Relaxed structures: Pm-3n Nb3Ge(110) on Im-3m K(110)

1 cell of Nb3Ge(110) on 2 of K(110), with [001] along [001]; the film is strained by +3.3% and +3.3% in the plane and −2.5% along its normal. The learned potential PET-MAD placed the film on the substrate, for up to three pairs of terminations. DFT then relaxed up to 6 Å on each side of the interface, with the rest of the substrate held and the rest of the film rigid, and the same atoms of each slab alone.

The interface (8 Ge, 8 K and 24 Nb atoms), relaxed in r2SCAN+rVV10:
40
Lattice="3.0623 4.3307 0 -6.1246 4.3307 0 0 0 40.32" pbc="T T F"
K -3.061 2.164 6.899
K -4.592 6.495 6.899
K 0 0 10.643
K -1.531 4.331 10.643
K -3.092 2.221 14.276
K 1.469 2.241 14.431
K -2.015 4.768 17.972
K -0.574 0.512 18.433
Ge -2.648 2.028 20.535
Ge -3.928 6.173 20.528
Nb -4.921 3.629 21.224
Nb -1.591 4.528 21.275
Nb -0.209 1.915 22.063
Nb 1.319 4.076 22.064
Nb -3.376 2.517 23.028
Nb -3.183 5.63 23.018
Ge -5.6 4.097 23.899
Ge -0.953 4.059 23.913
Nb -1.734 1.365 24.705
Nb 1.309 2.46 24.705
Nb -3.28 4.079 25.639
Nb -1.754 6.246 25.639
Nb -0.233 0.292 26.54
Nb -0.216 3.527 26.546
Ge -2.518 1.911 27.41
Ge -4.05 6.241 27.41
Nb -4.808 3.53 28.276
Nb -1.764 4.624 28.277
Nb -0.222 1.911 29.159
Nb 1.308 4.077 29.16
Nb -3.275 2.442 30.126
Nb -3.302 5.71 30.128
Ge -5.594 4.084 30.843
Ge -0.982 4.065 30.842
Nb -1.662 1.305 31.977
Nb 1.216 2.518 31.97
Nb -3.287 4.077 32.541
Nb -1.759 6.245 32.536
Nb -0.048 0.166 33.444
Nb -0.408 3.653 33.442

The slab of Im-3m K(110) alone (8 K atoms), relaxed in r2SCAN+rVV10:
8
Lattice="3.0623 4.3307 0 -6.1246 4.3307 0 0 0 25.6" pbc="T T F"
K -3.061 2.164 7.225
K -4.592 6.495 7.225
K 0 0 10.969
K -1.531 4.331 10.969
K -4.599 6.481 14.67
K -0.013 6.482 14.665
K -1.86 4.515 18.375
K 2.732 4.517 18.375

The strained slab of Pm-3n Nb3Ge(110) alone (8 Ge and 24 Nb atoms), relaxed in r2SCAN+rVV10:
32
Lattice="3.0623 4.3307 0 -6.1246 4.3307 0 0 0 25.92" pbc="T T F"
Ge -2.646 2.029 6.547
Ge -3.906 6.168 6.548
Nb -4.9 3.62 7.141
Nb -1.654 4.575 7.141
Nb -0.218 1.926 7.964
Nb 1.311 4.093 7.965
Nb -3.389 2.534 9.004
Nb -3.183 5.636 9.005
Ge -5.611 4.113 9.831
Ge -0.953 4.067 9.832
Nb -1.741 1.379 10.652
Nb 1.303 2.474 10.653
Nb -3.281 4.088 11.59
Nb -1.755 6.256 11.59
Nb -0.233 0.302 12.491
Nb -0.216 3.537 12.497
Ge -2.518 1.92 13.361
Ge -4.051 6.251 13.361
Nb -4.809 3.54 14.226
Nb -1.765 4.634 14.228
Nb -0.222 1.921 15.11
Nb 1.307 4.087 15.11
Nb -3.276 2.451 16.076
Nb -3.302 5.719 16.079
Ge -5.595 4.094 16.793
Ge -0.982 4.075 16.793
Nb -1.662 1.314 17.928
Nb 1.215 2.528 17.921
Nb -3.287 4.086 18.492
Nb -1.76 6.254 18.487
Nb -0.049 0.176 19.395
Nb -0.409 3.663 19.393

The interface (8 Ge, 8 K and 24 Nb atoms), relaxed in r2SCAN+rVV10:
40
Lattice="3.0623 4.3307 0 -6.1246 4.3307 0 0 0 40.32" pbc="T T F"
K -3.061 2.164 7.047
K -4.592 6.495 7.047
K 0 0 10.791
K -1.531 4.331 10.791
K -3.046 2.165 14.522
K -4.534 6.462 14.482
K -0.046 0.052 18.09
K -1.229 4.144 18.094
Nb -3.554 2.541 20.419
Nb -3.841 5.99 20.418
Nb -0.632 2.105 21.335
Nb 0.899 4.27 21.336
Nb -5.158 3.681 21.911
Nb -2.23 4.858 21.91
Ge -2.959 2.126 23.002
Ge -4.428 6.413 23.001
Nb -0.612 0.466 23.74
Nb -0.653 3.742 23.74
Nb -3.694 4.27 24.71
Nb -2.162 6.435 24.71
Nb -2.154 1.557 25.571
Nb 0.891 2.653 25.566
Ge -5.989 4.271 26.436
Ge -1.394 4.271 26.436
Nb -3.703 2.654 27.303
Nb -3.685 5.891 27.301
Nb -0.63 2.11 28.206
Nb 0.906 4.274 28.205
Nb -5.206 3.718 29.145
Nb -2.186 4.831 29.142
Ge -2.95 2.123 29.964
Ge -4.442 6.428 29.965
Nb -0.736 0.554 30.83
Nb -0.532 3.665 30.832
Nb -3.694 4.283 31.752
Nb -2.16 6.444 31.759
Nb -2.265 1.649 32.663
Nb 1.005 2.589 32.663
Ge -1.341 4.248 33.268
Ge -6.041 4.328 33.269

The strained slab of Pm-3n Nb3Ge(110) alone (8 Ge and 24 Nb atoms), relaxed in r2SCAN+rVV10:
32
Lattice="3.0623 4.3307 0 -6.1246 4.3307 0 0 0 25.92" pbc="T T F"
Nb -3.476 2.488 6.554
Nb -3.914 6.044 6.554
Nb -0.629 2.106 7.477
Nb 0.901 4.271 7.477
Nb -5.129 3.662 8.022
Nb -2.255 4.878 8.021
Ge -2.966 2.133 9.131
Ge -4.417 6.407 9.129
Nb -0.617 0.472 9.851
Nb -0.644 3.739 9.852
Nb -3.693 4.271 10.833
Nb -2.161 6.436 10.832
Nb -2.153 1.557 11.696
Nb 0.893 2.654 11.69
Ge -5.987 4.271 12.56
Ge -1.392 4.272 12.56
Nb -3.701 2.654 13.427
Nb -3.683 5.891 13.426
Nb -0.629 2.111 14.33
Nb 0.908 4.274 14.33
Nb -5.204 3.718 15.269
Nb -2.184 4.832 15.266
Ge -2.949 2.124 16.089
Ge -4.44 6.428 16.089
Nb -0.735 0.555 16.954
Nb -0.531 3.666 16.957
Nb -3.692 4.284 17.877
Nb -2.159 6.445 17.883
Nb -2.263 1.649 18.788
Nb 1.007 2.589 18.788
Ge -1.34 4.249 19.393
Ge -6.039 4.329 19.394

The interface (8 Ge, 8 K and 24 Nb atoms), relaxed in r2SCAN+rVV10:
40
Lattice="3.0623 4.3307 0 -6.1246 4.3307 0 0 0 40.96" pbc="T T F"
K -3.061 2.164 6.776
K -4.592 6.495 6.776
K 0 0 10.52
K -1.531 4.331 10.52
K -4.41 6.345 14.044
K 0.176 6.342 14.542
K -2.934 8.554 17.662
K -1.274 4.089 18.942
Ge -1.768 7.668 20.532
Nb -3.841 5.886 21.238
Nb 2.027 4.986 21.324
Nb -2.599 3.371 22.226
Nb -1.058 5.551 22.227
Nb 0.566 2.766 22.841
Nb -2.657 8.293 22.983
Ge 1.259 5.525 23.916
Ge -3.376 5.555 23.905
Nb -1.023 3.891 24.682
Nb -1.066 7.169 24.697
Nb 0.482 1.204 25.641
Nb 2.012 3.366 25.641
Nb -2.57 4.983 26.518
Nb 0.475 6.079 26.512
Ge -0.28 3.366 27.382
Ge -1.81 7.697 27.382
Nb 2.024 4.986 28.248
Nb -4.119 6.08 28.249
Nb -2.584 3.369 29.123
Nb -1.05 5.541 29.124
Nb 0.507 2.806 30.083
Nb -2.567 8.23 30.108
Ge -3.356 5.538 30.864
Ge 1.235 5.543 30.853
Nb -1.146 3.976 31.749
Nb -0.955 7.096 31.948
Nb 0.453 1.243 32.609
Nb 1.969 3.392 32.601
Nb -2.601 5.019 33.451
Nb 0.725 5.904 33.552
Ge -0.322 3.405 34.185

The strained slab of Pm-3n Nb3Ge(110) alone (8 Ge and 24 Nb atoms), relaxed in r2SCAN+rVV10:
32
Lattice="3.0623 4.3307 0 -6.1246 4.3307 0 0 0 26.88" pbc="T T F"
Ge -1.801 7.691 6.614
Nb -3.828 5.875 7.304
Nb 2.001 5 7.407
Nb -2.597 3.363 8.248
Nb -1.051 5.548 8.246
Nb 0.583 2.752 8.924
Nb -2.665 8.296 9.072
Ge -3.357 5.54 9.957
Ge 1.259 5.523 9.978
Nb -1.014 3.883 10.727
Nb -1.043 7.151 10.743
Nb 0.503 1.191 11.704
Nb 2.029 3.349 11.704
Nb -2.555 4.969 12.577
Nb 0.491 6.066 12.571
Ge -0.264 3.353 13.441
Ge -1.794 7.684 13.441
Nb 2.039 4.973 14.307
Nb -4.103 6.066 14.308
Nb -2.568 3.356 15.182
Nb -1.034 5.528 15.183
Nb 0.523 2.793 16.142
Nb -2.551 8.217 16.167
Ge -3.341 5.525 16.923
Ge 1.25 5.53 16.912
Nb -1.13 3.962 17.808
Nb -0.94 7.083 18.007
Nb 0.468 1.229 18.668
Nb 1.985 3.379 18.66
Nb -2.586 5.005 19.51
Nb 0.74 5.89 19.611
Ge -0.307 3.392 20.244
